Relaxed point defects in Nb2N (P-31m)

Each is one defect in a periodic cell, named by the atoms that it adds and removes. Nearby atoms may have rearranged, and its site needn't be the most stable one. Unless it was free, the lattice is the bulk crystal's, which may come from another functional.

Mo in place of one Nb atom (MoN24Nb47), relaxed in r2SCAN:
72
Lattice="0 0 -9.9544 -5.303 -9.185 0 -5.303 9.185 0" pbc="T T T"
N -7.953 -4.592 -9.95
N -7.953 4.592 -9.95
N -10.585 0 -9.937
N -5.318 0 -9.949
Nb -6.176 -7.67 -8.707
Nb -6.186 -4.597 -8.719
Nb -3.538 -3.06 -8.721
Nb -8.835 -3.036 -8.735
Nb -6.207 -1.526 -8.715
Mo -8.873 0 -8.7
Nb -3.541 0 -8.721
Nb -6.207 1.526 -8.715
Nb -8.835 3.036 -8.735
Nb -3.538 3.06 -8.721
Nb -6.186 4.597 -8.719
Nb -6.176 7.67 -8.707
N -5.295 -6.126 -7.47
N -5.306 -3.059 -7.473
N -7.97 -1.52 -7.471
N -2.654 -1.529 -7.471
N -7.97 1.52 -7.471
N -2.654 1.529 -7.471
N -5.306 3.059 -7.473
N -5.295 6.126 -7.47
Nb -4.418 -4.594 -6.214
Nb -7.069 -3.065 -6.213
Nb -1.767 -3.061 -6.216
Nb -9.725 -1.523 -6.223
Nb -4.423 -1.532 -6.216
Nb -7.075 0 -6.215
Nb -1.777 0 -6.211
Nb -9.725 1.523 -6.223
Nb -4.423 1.532 -6.216
Nb -7.069 3.065 -6.213
Nb -1.767 3.061 -6.216
Nb -4.418 4.594 -6.214
N -7.952 -4.594 -4.976
N -5.305 0 -4.979
N -0.005 0 -4.978
N -7.952 4.594 -4.976
Nb -6.183 -7.655 -3.739
Nb -6.183 -4.596 -3.742
Nb -8.835 -3.059 -3.738
Nb -3.532 -3.059 -3.741
Nb -6.184 -1.533 -3.742
Nb -8.834 0 -3.747
Nb -3.533 0 -3.74
Nb -6.184 1.533 -3.742
Nb -8.835 3.059 -3.738
Nb -3.532 3.059 -3.741
Nb -6.183 4.596 -3.742
Nb -6.183 7.655 -3.739
N -5.298 -6.129 -2.485
N -5.299 -3.063 -2.491
N -7.953 -1.531 -2.49
N -2.65 -1.527 -2.485
N -7.953 1.531 -2.49
N -2.65 1.527 -2.485
N -5.299 3.063 -2.491
N -5.298 6.129 -2.485
Nb -7.064 -6.129 -1.234
Nb -4.415 -4.591 -1.237
Nb -7.066 -3.072 -1.243
Nb -9.708 -1.528 -1.22
Nb -4.424 -1.531 -1.233
Nb -7.08 0 -1.238
Nb -1.774 0 -1.228
Nb -9.708 1.528 -1.22
Nb -4.424 1.531 -1.233
Nb -7.066 3.072 -1.243
Nb -4.415 4.591 -1.237
Nb -7.064 6.129 -1.234
